Relaxed crystal structures

Co4GaGe3 (R3), relaxed in OFR2:
{"group": "R3", "cell": {"a": 6.44, "c": 7.986}, "sites": [["Co", "3a", 0, 0, 0], ["Co", "9b", 0.0128, 0.2582, 0.4766], ["Ga", "3a", 0, 0, 0.6988], ["Ge", "9b", 0.102, 0.7137, 0.9113]]}
